Relaxed structures: Pm-3m PrB6(111) on P-6m2 MoC(11-20)

1 cell of PrB6(111) on 2 of MoC(11-20), with [1-10] along [0001]; the film is strained by −0.5% and −3.6% in the plane and +1.7% along its normal. The learned potential PET-MAD placed the film on the substrate, for up to three pairs of terminations. DFT then relaxed up to 6 Å on each side of the interface, with the rest of the substrate held and the rest of the film rigid, and the same atoms of each slab alone.

The interface (30 B, 16 C, 16 Mo and 5 Pr atoms), relaxed in r2SCAN+rVV10:
67
Lattice="-5.6394 0 0 -2.8197 -5.0381 0 0 0 35.84" pbc="T T F"
Mo -5.64 -2.587 6.825
Mo -2.82 -2.587 6.825
C -7.05 -4.029 6.931
C -4.23 -4.029 6.931
Mo -5.639 -5.017 8.168
Mo -2.82 -5.017 8.168
C -4.232 -1.647 8.171
C -1.412 -1.647 8.171
C -7.051 -4.202 9.638
C -4.232 -4.202 9.638
Mo -5.64 -2.516 9.633
Mo -2.82 -2.516 9.633
Mo -5.638 -5.036 11.073
Mo -2.819 -5.036 11.073
C -4.232 -1.676 11.081
C -1.412 -1.676 11.081
C -7.051 -4.192 12.525
C -4.228 -4.192 12.524
Mo -5.64 -2.512 12.546
Mo -2.821 -2.512 12.538
Mo -5.639 -5.031 13.938
Mo -2.82 -5.024 13.973
C -4.235 -1.671 13.994
C -1.405 -1.67 13.994
C -7.114 -4.165 15.413
C -4.166 -4.166 15.412
Mo -5.64 -2.491 15.512
Mo -2.821 -2.495 15.46
Mo -5.64 -4.985 16.62
Mo -0.004 -0.004 16.922
C -4.141 -1.726 16.977
C -1.499 -1.726 16.976
B -2.821 -2.53 17.918
B -3.692 -1.005 18.354
B -1.945 -1.006 18.352
Pr -5.638 -3.013 18.931
B -2.821 -3.758 19.163
B -4.765 -0.263 19.375
B -0.873 -0.267 19.377
B -7.588 -4.154 20.691
B -3.694 -4.157 20.692
B -5.638 -0.619 20.834
Pr -2.82 -1.302 21.263
B -6.511 -3.47 21.749
B -4.771 -3.474 21.75
B -5.639 -1.956 21.799
B -5.647 -4.009 23.191
B -6.511 -2.492 23.204
B -4.772 -2.501 23.205
Pr -2.824 -4.662 23.69
B -3.678 -1.806 24.216
B -1.961 -1.79 24.217
B -2.833 -0.287 24.207
B -2.821 -2.299 25.66
B -3.689 -0.789 25.653
B -1.965 -0.781 25.654
Pr -5.64 -2.971 26.133
B -2.821 -3.637 26.653
B -4.793 -0.098 26.663
B -0.858 -0.093 26.664
B -7.617 -4.134 28.134
B -3.664 -4.132 28.136
B -5.644 -0.574 28.145
Pr -2.825 -1.269 28.5
B -6.437 -3.388 28.931
B -4.844 -3.382 28.93
B -5.645 -1.996 28.93

The strained slab of Pm-3m PrB6(111) alone (30 B and 5 Pr atoms), relaxed in r2SCAN+rVV10:
35
Lattice="-5.6394 0 0 -2.8197 -5.0381 0 0 0 24" pbc="T T F"
B -2.813 -2.872 6.733
B -3.617 -1.479 6.727
B -2.009 -1.48 6.732
Pr -5.633 -3.579 7.264
B -2.814 -4.275 7.574
B -4.773 -0.737 7.586
B -0.854 -0.738 7.591
B -7.588 -4.757 9.037
B -3.68 -4.758 9.036
B -5.63 -1.234 9.049
Pr -2.814 -1.888 9.555
B -6.507 -4.068 10.069
B -4.763 -4.072 10.071
B -5.632 -2.547 10.063
B -5.64 -4.567 11.501
B -4.769 -3.055 11.494
B -6.504 -3.047 11.493
Pr -5.638 -0.189 11.988
B -3.672 -2.371 12.514
B -1.956 -2.355 12.514
B -2.828 -0.853 12.505
B -2.815 -2.864 13.957
B -3.684 -1.354 13.951
B -1.96 -1.346 13.951
Pr -5.635 -3.537 14.431
B -2.816 -4.202 14.95
B -4.788 -0.663 14.96
B -0.853 -0.658 14.961
B -7.612 -4.699 16.432
B -3.659 -4.697 16.434
B -5.639 -1.139 16.442
Pr -2.82 -1.834 16.797
B -6.432 -3.953 17.228
B -4.838 -3.947 17.228
B -5.64 -2.562 17.227
